Tetragonal Hf4GaSi from first principles

This crystal was modelled from Zr4GaSi (I422; itself a constructed crystal) by replacing Zr by Hf.

How was it computed?
Structure relaxed by r2SCAN in our DFT code. Relaxed separately: PBEsol (our DFT code).

Computing times, on virtual CPUs of a shared AMD EPYC server
Method | k-points | One run
r2SCAN (our DFT code) | 8×8×8 | 82 s on 1 CPU
PBEsol (our DFT code) | 8×8×8 | 45 s on 1 CPU
MS2 (GPAW) | 8×8×8 | not given
HSE06 (our DFT code) | 7×7×7 | 88 s on 6 CPUs
HISS (our DFT code) | 7×7×7 | 74 s on 6 CPUs
One run is the wall time to compute the 6-atom cell from scratch, at fixed geometry with those k-points, plus any analysis of its bands, orbitals and charges, which differs between methods.

The plasma energy is the unscreened one, from the bands' slopes on the Fermi surface, which was sampled on a fine grid of its own, and not on the k-mesh. It is not the plasmon's energy, which is shifted by transitions between bands. Among metals that have been measured, Drude fits to optical data mostly come within 10% of such values for simple and noble metals. They are up to about 40% lower for transition metals and their compounds, and lower still for strongly correlated ones. The mean over directions is a root mean square, and can be far from the value in any one direction: here the values in the basal plane and along c differ by a factor of up to 1.6. Spin-orbit coupling can matter with Hf: in tests on metals with 5d elements, it lowered the plasma energy by 5% typically and 17% at most. The resistivity is only the part that phonons cause in a perfect, ordered crystal, by the Boltzmann equation with harmonic phonons and no thermal expansion. In tests, half of 74 compounds measured 1.1 to 2 times r2SCAN's value, or 1.2 to 2.1 times PBEsol's, in part from their defects. A quarter measured more, carbides often several times as much, and a few about a third less than was computed. Spin-orbit coupling is left out, and can matter with Hf: in tests with Ta, W, Re, Ir and Pt, leaving it out put the resistivity 4 to 36% low. The mean over directions is the inverse of the mean conductivity, and is near a polycrystal's value.

Where are the atoms?
The crystal is tetragonal (I422). Its primitive cell in JSON:
{"lattice_angstrom": [[-3.3129, 3.3129, 2.6067], [3.3129, -3.3129, 2.6067], [3.3129, 3.3129, -2.6067]], "species": ["Si", "Ga", "Hf", "Hf", "Hf", "Hf"], "fractional": [[0.5, 0.5, 0.0], [0.0, 0.0, 0.0], [0.905, 0.405, 0.8099], [0.405, 0.595, 0.5], [0.595, 0.095, 0.1901], [0.095, 0.905, 0.5]]}

What does the calculation predict?
Property | r2SCAN | PBEsol
Formation energy (eV/atom) | −0.627 | −0.615
Volume per atom (Å³) | 19.07 | 18.65
Resistivity from phonons at 300 K (mean over directions), in μΩ cm | 27.3 | 28.9
Drude plasma energy (mean over directions), in eV | 3.87 | 3.80

It has no band gap in r2SCAN, and the states at the Fermi level are mainly Hf d. It has none in HSE06 or HISS either.

What is known of its stability?
At 0 K, r2SCAN finds no imaginary vibration in a supercell of 48 atoms.